Relaxed structures: I41/amd Sn(101) on Ibam V6Si5(011)

6 cells of Sn(101) on 2 of V6Si5(011), with [11-1] along [1-11]; the film is strained by +3.5% and +1.9% in the plane and −2.1% along its normal. The learned potential PET-MAD placed the film on the substrate, for up to three pairs of terminations. DFT then relaxed up to 6 Å on each side of the interface, with the rest of the substrate held and the rest of the film rigid, and the same atoms of each slab alone.

The interface (Si60Sn60V72), relaxed in r2SCAN+rVV10:
192
Lattice="-3.7191 8.2558 0 -11.1572 -8.2558 0 0 0 40.32" pbc="T T F"
Si -11.119 -4.432 7.289
Si -7.4 3.824 7.289
Si -13.509 0.25 7.421
Si -6.071 0.25 7.421
Si -10.515 2.483 7.93
Si -3.077 2.482 7.93
V -7.5 -1.555 7.984
V -8.242 1.487 8.015
V -0.804 1.487 8.015
V -3.78 6.701 7.984
V -9.332 -5.823 8.189
V -5.612 2.433 8.189
V -11.164 0.3 8.437
V -3.726 0.3 8.437
Si -8.088 -3.832 8.466
Si -4.369 4.423 8.466
V -13.036 -3.833 8.639
V -5.598 -3.833 8.639
V -10.289 -2.711 9.07
Si -12.679 -1.517 9.132
Si -5.24 -1.517 9.132
V -6.57 5.545 9.07
Si -8.996 -0.474 9.491
Si -1.557 -0.474 9.491
Si -11.166 -5.052 9.555
Si -7.447 3.204 9.555
V -10.355 -7.609 9.995
V -6.636 0.647 9.995
V -7.428 -2.247 10.21
V -3.709 6.009 10.21
Si -11.818 1.802 10.266
V -9.31 1.771 10.297
Si -4.38 1.802 10.266
V -1.871 1.771 10.297
Si -6.749 -4.511 10.835
V -11.154 -0.448 10.766
V -3.716 -0.448 10.766
Si -3.03 3.745 10.835
V -9.249 -4.485 10.891
V -5.53 3.771 10.891
V -11.998 -3.295 11.246
V -4.559 -3.295 11.246
Si -9.623 -2.214 11.534
Si -5.904 6.042 11.534
Si -11.151 -5.811 11.753
Si -13.355 -1.159 11.848
Si -5.917 -1.159 11.848
Si -7.432 2.445 11.753
V -8.283 -0.071 12.196
V -0.844 -0.071 12.196
V -12.994 1.099 12.53
Si -10.492 1.127 12.539
V -5.556 1.099 12.53
Si -3.054 1.127 12.539
V -7.438 -2.952 12.554
V -3.719 5.304 12.554
Si -8.104 -5.209 13.121
V -11.157 -1.13 13.106
V -3.719 -1.13 13.106
Si -4.385 3.047 13.121
V -9.32 3.074 13.129
V -1.882 3.074 13.129
V -10.309 -4.005 13.486
V -6.59 4.251 13.486
Si -12.665 -2.93 13.812
Si -5.227 -2.93 13.812
Si -11.157 -6.517 13.976
Si -7.438 1.739 13.976
Si -8.946 -1.848 14.141
Si -5.227 6.408 14.141
V -14.028 -0.773 14.467
V -6.59 -0.773 14.467
V -7.438 -3.647 14.847
Si -11.823 0.432 14.832
V -9.32 0.404 14.824
Si -4.385 0.432 14.832
V -1.882 0.404 14.824
V -3.719 4.608 14.847
V -9.272 -5.862 15.414
V -11.151 -1.82 15.411
V -3.716 -1.823 15.421
Si -10.496 2.354 15.425
V -5.556 2.39 15.418
Si -3.056 2.352 15.412
V -11.996 -4.705 15.75
V -8.288 3.558 15.764
Si -9.652 -3.606 16.121
Si -5.935 4.64 16.131
Si -11.142 -7.229 16.255
Si -7.43 1.022 16.267
Si -13.343 -2.554 16.38
Si -5.922 -2.548 16.411
V -4.557 6.795 16.744
V -8.281 -1.453 16.767
V -12.974 -0.289 17.084
Si -10.497 -0.251 17.116
V -5.54 -0.289 17.117
V -7.461 -4.331 17.172
Si -3.053 -0.274 17.158
V -3.712 3.918 17.162
V -9.312 1.682 17.686
V -1.859 1.673 17.654
V -11.163 -2.495 17.756
V -3.742 -2.504 17.766
Si -11.82 1.678 17.799
Si -4.362 1.682 17.802
V -10.329 -5.392 17.984
V -6.634 2.822 17.98
Si -12.663 -4.304 18.279
Si -8.975 3.957 18.304
Si -11.12 -7.99 18.54
Si -7.406 0.265 18.576
Si -5.268 5.022 18.726
Si -8.994 -3.229 18.811
V -2.865 6.097 18.758
V -6.606 -2.182 18.854
V -9.329 -0.923 19.324
Si -11.825 -0.887 19.379
Si -4.374 -0.926 19.433
V -1.828 -0.946 19.408
V -7.412 -4.986 19.578
V -3.59 3.304 19.579
V -11.895 -6.09 19.915
Si -3.025 1.012 19.93
V -8.184 2.21 19.941
V -13.097 1.036 20.041
Si -10.478 1.039 19.974
V -5.619 1.027 20.023
V -11.579 -3.292 20.186
V -7.835 4.922 20.218
Si -5.983 3.386 20.409
Si -9.78 -4.886 20.491
Sn -3.6 5.433 21.352
Sn -6.761 -3.367 21.666
Sn -8.089 0.277 21.786
Sn -9.673 -2.297 21.942
Sn -12.585 -1.032 22.007
Sn -0.513 0.416 21.957
Sn -5.373 -0.865 22.121
Sn -6.275 6.315 22.051
Sn -4.346 2.186 22.231
Sn -1.515 3.366 22.233
Sn -11.807 2.135 22.35
Sn -7.961 3.376 22.544
Sn -10.045 -5.385 24.709
Sn -6.042 -3.884 24.822
Sn -8.822 -2.644 24.828
Sn -7.754 0.168 24.783
Sn -5.381 5.755 24.832
Sn -12.175 -1.148 24.925
Sn -0.031 0.049 24.92
Sn -6.194 2.857 24.907
Sn -4.418 -1.279 24.991
Sn -10.45 1.385 25.03
Sn -3.426 1.594 24.995
Sn -12.759 -4.129 25.09
Sn -8.54 -6.054 27.361
Sn -10.4 -1.926 27.361
Sn -6.061 -0.55 27.361
Sn -1.722 0.826 27.361
Sn -7.92 3.578 27.361
Sn -3.582 4.954 27.361
Sn -11.309 -4.824 27.944
Sn -6.97 -3.448 27.944
Sn -13.169 -0.696 27.944
Sn -8.83 0.68 27.944
Sn -4.491 2.056 27.944
Sn -6.35 6.184 27.944
Sn -8.884 -2.593 30.239
Sn -4.545 -1.217 30.239
Sn -0.206 0.159 30.239
Sn -10.743 1.535 30.239
Sn -6.405 2.911 30.239
Sn -2.066 4.287 30.239
Sn -9.866 -5.461 30.608
Sn -5.527 -4.085 30.608
Sn -11.725 -1.333 30.608
Sn -7.386 0.043 30.608
Sn -3.047 1.419 30.608
Sn -4.907 5.547 30.608
Sn -11.738 -4.634 32.884
Sn -7.399 -3.258 32.884
Sn -3.06 -1.882 32.884
Sn -13.597 -0.507 32.884
Sn -9.258 0.87 32.884
Sn -4.919 2.245 32.884
Sn -10.126 -2.05 33.13
Sn -5.787 -0.674 33.13
Sn -1.448 0.702 33.13
Sn -11.985 2.078 33.13
Sn -7.646 3.454 33.13
Sn -3.307 4.83 33.13

The strained slab of I41/amd Sn(101) alone (Sn60), relaxed in r2SCAN+rVV10:
60
Lattice="-3.7191 8.2558 0 -11.1572 -8.2558 0 0 0 24" pbc="T T F"
Sn -11.615 -4.702 6.547
Sn -7.276 -3.326 6.547
Sn -2.937 -1.95 6.547
Sn -13.474 -0.575 6.547
Sn -9.135 0.802 6.547
Sn -4.796 2.177 6.547
Sn -9.983 -2.111 6.731
Sn -5.644 -0.735 6.731
Sn -1.305 0.641 6.731
Sn -11.842 2.017 6.731
Sn -7.503 3.393 6.731
Sn -3.164 4.768 6.731
Sn -9.948 -5.402 9.01
Sn -5.609 -4.026 9.01
Sn -11.807 -1.274 9.01
Sn -7.468 0.102 9.01
Sn -3.129 1.478 9.01
Sn -4.989 5.606 9.01
Sn -12.819 -4.143 9.453
Sn -8.48 -2.767 9.453
Sn -4.141 -1.391 9.453
Sn -14.678 -0.015 9.453
Sn -10.34 1.361 9.453
Sn -6 2.737 9.453
Sn -8.557 -6.049 11.703
Sn -10.417 -1.922 11.703
Sn -6.078 -0.546 11.703
Sn -1.739 0.83 11.703
Sn -7.937 3.582 11.703
Sn -3.598 4.958 11.703
Sn -11.326 -4.819 12.285
Sn -6.987 -3.443 12.285
Sn -13.185 -0.691 12.285
Sn -8.846 0.685 12.285
Sn -4.507 2.061 12.285
Sn -6.367 6.188 12.285
Sn -8.901 -2.588 14.58
Sn -4.562 -1.212 14.58
Sn -0.223 0.164 14.58
Sn -10.76 1.54 14.58
Sn -6.421 2.916 14.58
Sn -2.082 4.292 14.58
Sn -9.882 -5.456 14.949
Sn -5.543 -4.081 14.949
Sn -11.742 -1.329 14.949
Sn -7.403 0.047 14.949
Sn -3.064 1.423 14.949
Sn -4.923 5.551 14.949
Sn -11.754 -4.63 17.225
Sn -7.415 -3.254 17.225
Sn -3.076 -1.878 17.225
Sn -13.614 -0.502 17.225
Sn -9.275 0.874 17.225
Sn -4.936 2.25 17.225
Sn -10.142 -2.045 17.471
Sn -5.803 -0.669 17.471
Sn -1.464 0.707 17.471
Sn -12.002 2.083 17.471
Sn -7.663 3.459 17.471
Sn -3.324 4.835 17.471

The interface (Si60Sn60V72), relaxed in r2SCAN+rVV10:
192
Lattice="-3.7191 8.2558 0 -11.1572 -8.2558 0 0 0 40.32" pbc="T T F"
Si -6.59 -3.339 7.296
V -11.31 0.794 7.282
V -3.872 0.794 7.282
Si -2.871 4.917 7.296
V -9.129 -3.309 7.594
V -5.41 4.946 7.594
V -12.012 -1.997 7.942
V -4.574 -1.997 7.942
Si -9.641 -0.929 7.912
Si -2.202 -0.929 7.912
Si -11.222 -4.448 8.052
Si -7.503 3.808 8.052
Si -13.468 0.143 8.204
Si -6.03 0.143 8.204
Si -10.538 2.637 8.565
Si -3.1 2.637 8.565
V -7.479 -1.679 8.87
V -8.352 1.319 8.882
V -0.913 1.319 8.882
V -3.76 6.577 8.87
V -9.345 -5.839 8.972
V -5.626 2.417 8.972
V -11.178 0.293 9.452
V -3.739 0.293 9.452
Si -8.089 -3.944 9.687
V -13.033 -3.828 9.667
V -5.595 -3.828 9.667
Si -4.37 4.312 9.687
V -10.302 -2.68 9.9
V -6.583 5.576 9.9
Si -12.707 -1.521 10.28
Si -5.269 -1.521 10.28
Si -11.148 -5.109 10.421
Si -7.428 3.147 10.421
Si -8.973 -0.526 10.534
Si -1.534 -0.525 10.534
V -10.349 -7.634 10.887
V -6.63 0.621 10.887
Si -11.841 1.821 11.23
V -9.318 1.751 11.231
Si -4.403 1.821 11.23
V -1.88 1.751 11.231
V -7.434 -2.287 11.266
V -3.715 5.969 11.266
V -11.158 -0.427 11.833
V -3.72 -0.427 11.833
Si -6.753 -4.55 11.874
V -9.269 -4.502 11.892
Si -3.033 3.706 11.874
V -5.55 3.754 11.892
V -12.002 -3.311 12.215
V -4.564 -3.311 12.215
Si -9.649 -2.234 12.511
Si -5.93 6.021 12.511
Si -11.157 -5.821 12.675
Si -7.438 2.435 12.675
Si -13.368 -1.152 12.839
Si -5.93 -1.152 12.839
V -8.287 -0.077 13.165
V -0.848 -0.077 13.165
V -7.438 -2.952 13.545
V -12.994 1.099 13.522
Si -10.492 1.127 13.53
V -5.556 1.099 13.522
Si -3.054 1.127 13.53
V -3.719 5.304 13.545
Si -8.104 -5.209 14.112
V -11.157 -1.13 14.098
V -3.719 -1.13 14.098
Si -4.385 3.047 14.112
V -9.32 3.074 14.121
V -1.882 3.074 14.121
V -10.309 -4.005 14.478
V -6.59 4.251 14.478
Si -12.665 -2.93 14.804
Si -5.227 -2.93 14.804
Si -11.157 -6.517 14.968
Si -7.438 1.739 14.968
Si -8.951 -1.851 15.14
Si -5.231 6.405 15.141
V -14.019 -0.765 15.464
V -6.578 -0.769 15.464
V -7.438 -3.659 15.829
Si -11.824 0.447 15.799
V -9.333 0.41 15.789
Si -4.382 0.449 15.797
V -1.892 0.41 15.792
V -3.717 4.597 15.828
V -9.284 -5.868 16.448
V -11.164 -1.808 16.435
V -3.727 -1.806 16.433
Si -10.501 2.343 16.433
Si -3.06 2.343 16.436
V -5.562 2.392 16.437
V -12.011 -4.713 16.742
V -8.291 3.545 16.729
Si -9.661 -3.595 17.122
Si -5.94 4.663 17.116
Si -7.477 1.013 17.23
Si -11.2 -7.245 17.252
Si -13.333 -2.558 17.402
Si -5.896 -2.559 17.401
V -8.254 -1.476 17.739
V -4.537 6.78 17.739
V -13.007 -0.258 18.025
V -5.564 -0.259 18.01
V -7.423 -4.338 18.145
Si -10.47 -0.221 18.106
Si -3.039 -0.221 18.116
V -3.701 3.917 18.143
V -9.307 1.727 18.706
V -1.87 1.726 18.725
V -11.142 -2.445 18.842
V -3.705 -2.45 18.834
V -6.587 2.812 18.839
V -10.307 -5.444 18.856
Si -4.365 1.649 18.867
Si -11.798 1.654 18.862
Si -12.626 -4.245 19.345
Si -8.899 3.998 19.317
Si -11.111 -7.861 19.633
Si -8.995 -3.251 19.621
Si -7.392 0.391 19.559
Si -5.273 5.015 19.6
V -6.624 -2.123 19.808
V -2.906 6.163 19.805
Si -11.979 -0.609 20.242
V -9.33 -0.959 20.296
V -1.924 -0.966 20.296
Si -4.574 -0.692 20.271
V -7.324 -4.892 20.479
V -3.611 3.369 20.467
Sn -9.7 -5.812 21.706
Sn -10.19 1.119 21.71
Sn -2.89 1.097 21.677
Sn -6.005 2.513 21.675
Sn -8.732 3.845 22.137
Sn -12.399 -4.626 22.162
Sn -10.898 -2.199 22.191
Sn -6.8 -0.335 22.153
Sn -4.237 5.282 22.245
Sn -7.973 -3.008 22.3
Sn -13.921 -0.428 22.296
Sn -3.327 -2.071 22.44
Sn -10.906 1.459 24.689
Sn -6.487 2.786 24.673
Sn -4.838 -1.3 24.847
Sn -3.358 1.347 24.814
Sn -9.927 -5.596 24.901
Sn -11.983 -1.341 24.896
Sn -0.592 0.183 24.914
Sn -2.288 4.185 24.879
Sn -9.225 -2.644 24.951
Sn -7.6 -0.022 25.07
Sn -5.047 5.463 25.135
Sn -9.265 3.985 25.151
Sn -11.936 -4.706 27.353
Sn -7.597 -3.33 27.353
Sn -3.258 -1.954 27.353
Sn -13.796 -0.578 27.353
Sn -9.457 0.798 27.353
Sn -5.118 2.174 27.353
Sn -8.506 -6.228 27.936
Sn -10.366 -2.1 27.936
Sn -6.027 -0.724 27.936
Sn -1.688 0.652 27.936
Sn -7.887 3.404 27.936
Sn -3.548 4.78 27.936
Sn -10.42 -5.373 30.231
Sn -6.081 -3.997 30.231
Sn -12.28 -1.245 30.231
Sn -7.941 0.131 30.231
Sn -3.602 1.507 30.231
Sn -5.461 5.635 30.231
Sn -8.922 -2.737 30.6
Sn -4.583 -1.361 30.6
Sn -0.245 0.015 30.6
Sn -10.782 1.391 30.6
Sn -6.443 2.767 30.6
Sn -2.104 4.143 30.6
Sn -8.935 -6.039 32.876
Sn -10.794 -1.911 32.876
Sn -6.456 -0.535 32.876
Sn -2.117 0.841 32.876
Sn -8.315 3.593 32.876
Sn -3.976 4.969 32.876
Sn -11.662 -4.83 33.122
Sn -7.323 -3.454 33.122
Sn -2.984 -2.078 33.122
Sn -13.521 -0.702 33.122
Sn -9.182 0.674 33.122
Sn -4.843 2.05 33.122

The interface (Si60Sn60V72), relaxed in r2SCAN+rVV10:
192
Lattice="-3.7191 8.2558 0 -11.1572 -8.2558 0 0 0 40.32" pbc="T T F"
Si -8.82 0.911 7.225
Si -1.382 0.911 7.225
Si -8.165 -5.077 7.74
Si -4.445 3.179 7.74
V -7.344 -0.848 7.881
V -3.625 7.407 7.881
V -10.399 -6.208 7.966
V -6.68 2.048 7.966
V -9.31 3.019 8.165
V -1.872 3.019 8.165
Si -6.724 -3.141 8.261
V -11.153 1.025 8.346
V -3.715 1.025 8.346
Si -3.005 5.114 8.261
V -9.227 -3.144 8.646
V -5.508 5.111 8.646
Si -9.657 -0.828 8.937
Si -2.218 -0.829 8.937
V -12.036 -1.946 9.063
V -4.598 -1.945 9.063
Si -11.161 -4.327 9.309
Si -7.441 3.929 9.309
Si -13.329 0.204 9.454
Si -5.891 0.204 9.454
V -8.25 1.348 9.804
V -0.812 1.348 9.804
V -7.47 -1.596 10.072
V -3.751 6.66 10.072
V -9.293 -5.783 10.167
Si -10.51 2.471 10.223
V -5.574 2.472 10.167
Si -3.072 2.471 10.223
V -13.061 -3.789 10.74
V -5.623 -3.789 10.74
V -11.16 0.208 10.659
V -3.722 0.208 10.659
Si -8.118 -3.838 10.77
Si -4.399 4.418 10.77
V -10.333 -2.618 11.112
V -6.614 5.638 11.112
Si -12.716 -1.525 11.459
Si -5.278 -1.525 11.459
Si -11.174 -5.112 11.595
Si -7.455 3.143 11.595
Si -8.954 -0.467 11.732
Si -1.515 -0.467 11.732
V -10.315 -7.619 12.092
V -6.596 0.637 12.092
Si -11.829 1.81 12.433
Si -4.391 1.81 12.433
V -7.454 -2.267 12.457
V -9.331 1.779 12.451
V -1.893 1.779 12.451
V -3.735 5.989 12.457
V -9.275 -4.486 13.011
Si -6.773 -4.514 13.003
V -11.157 -0.434 12.988
V -3.719 -0.434 12.988
Si -3.054 3.742 13.003
V -5.556 3.77 13.011
V -12.006 -3.309 13.368
V -4.567 -3.309 13.368
Si -9.649 -2.234 13.694
Si -5.93 6.021 13.694
Si -11.157 -5.821 13.858
Si -7.438 2.435 13.858
Si -13.368 -1.152 14.022
Si -5.93 -1.152 14.022
V -8.287 -0.077 14.348
V -0.848 -0.077 14.348
V -7.438 -2.952 14.729
V -12.994 1.099 14.705
Si -10.492 1.127 14.714
V -5.556 1.099 14.705
Si -3.054 1.127 14.714
V -3.719 5.304 14.729
Si -8.11 -5.199 15.291
V -11.153 -1.137 15.293
V -3.714 -1.138 15.297
V -9.323 3.081 15.3
Si -4.389 3.052 15.29
V -1.885 3.079 15.306
V -10.31 -3.993 15.687
V -6.587 4.268 15.684
Si -12.674 -2.927 15.993
Si -5.235 -2.929 15.998
Si -11.155 -6.539 16.123
Si -7.43 1.721 16.112
Si -8.938 -1.84 16.323
Si -5.219 6.408 16.33
V -14.005 -0.781 16.643
V -6.565 -0.779 16.632
Si -11.817 0.423 17.02
V -9.331 0.422 16.975
Si -4.378 0.417 17.03
V -1.893 0.411 16.99
V -7.479 -3.643 17.064
V -3.758 4.592 17.059
Si -10.513 2.387 17.541
V -9.29 -5.846 17.57
V -11.134 -1.852 17.604
V -3.699 -1.855 17.609
V -5.562 2.399 17.574
Si -3.059 2.373 17.588
V -11.953 -4.728 17.832
V -8.236 3.489 17.819
Si -7.407 0.97 18.342
Si -11.138 -7.273 18.374
Si -5.914 4.64 18.422
Si -9.627 -3.61 18.452
Si -13.335 -2.581 18.539
Si -5.892 -2.575 18.589
V -8.271 -1.425 18.862
V -4.527 6.845 18.876
V -12.98 -0.322 19.233
Si -10.496 -0.276 19.286
V -5.548 -0.3 19.276
Si -3.074 -0.278 19.283
V -7.394 -4.398 19.44
V -3.711 3.88 19.433
V -9.297 1.713 19.64
Si -11.778 1.639 19.782
Si -4.341 1.651 19.802
V -1.848 1.666 19.752
V -10.308 -5.532 20.002
V -11.2 -2.47 20.02
V -3.709 -2.495 20.03
V -6.625 2.679 19.988
Si -12.538 -4.387 20.281
Si -8.818 3.884 20.287
Si -7.562 0.258 20.6
Si -11.149 -7.873 20.701
Sn -2.898 5.968 21.306
Sn -6.649 -2.285 21.391
Sn -2.111 -0.956 21.84
Sn -9.665 -1.096 21.979
Sn -8.247 -4.966 22.117
Sn -4.731 3.456 22.062
Sn -12.624 0.366 22.233
Sn -5.477 0.539 22.257
Sn -8.573 1.918 22.443
Sn -10.96 -3.86 22.505
Sn -1.885 2.046 22.6
Sn -7.531 4.747 22.643
Sn -13.262 -2.801 24.347
Sn -10.934 -7.114 24.694
Sn -8.43 -1.645 24.745
Sn -10.52 2.51 24.75
Sn -3.985 -0.347 24.879
Sn -5.824 3.817 24.938
Sn -5.707 -2.897 25.147
Sn -4.93 6.733 25.105
Sn -11.892 -0.2 25.291
Sn -7.569 1.213 25.281
Sn -3.118 2.592 25.287
Sn -10.024 -4.202 25.363
Sn -8.055 -5.157 27.422
Sn -9.915 -1.03 27.422
Sn -5.576 0.346 27.422
Sn -1.237 1.722 27.422
Sn -7.435 4.474 27.422
Sn -3.096 5.85 27.422
Sn -11.485 -3.636 28.004
Sn -7.146 -2.26 28.004
Sn -2.807 -0.884 28.004
Sn -13.344 0.492 28.004
Sn -9.006 1.868 28.004
Sn -4.667 3.244 28.004
Sn -9.571 -4.491 30.299
Sn -5.232 -3.115 30.299
Sn -11.431 -0.363 30.299
Sn -7.092 1.013 30.299
Sn -2.753 2.389 30.299
Sn -4.612 6.517 30.299
Sn -11.069 -7.126 30.668
Sn -12.928 -2.999 30.668
Sn -8.589 -1.623 30.668
Sn -4.251 -0.247 30.668
Sn -10.449 2.505 30.668
Sn -6.11 3.881 30.668
Sn -11.056 -3.825 32.945
Sn -6.717 -2.449 32.945
Sn -2.379 -1.073 32.945
Sn -12.916 0.303 32.945
Sn -8.577 1.679 32.945
Sn -4.238 3.055 32.945
Sn -8.329 -5.034 33.191
Sn -10.189 -0.906 33.191
Sn -5.85 0.47 33.191
Sn -1.511 1.846 33.191
Sn -7.71 4.598 33.191
Sn -3.371 5.974 33.191
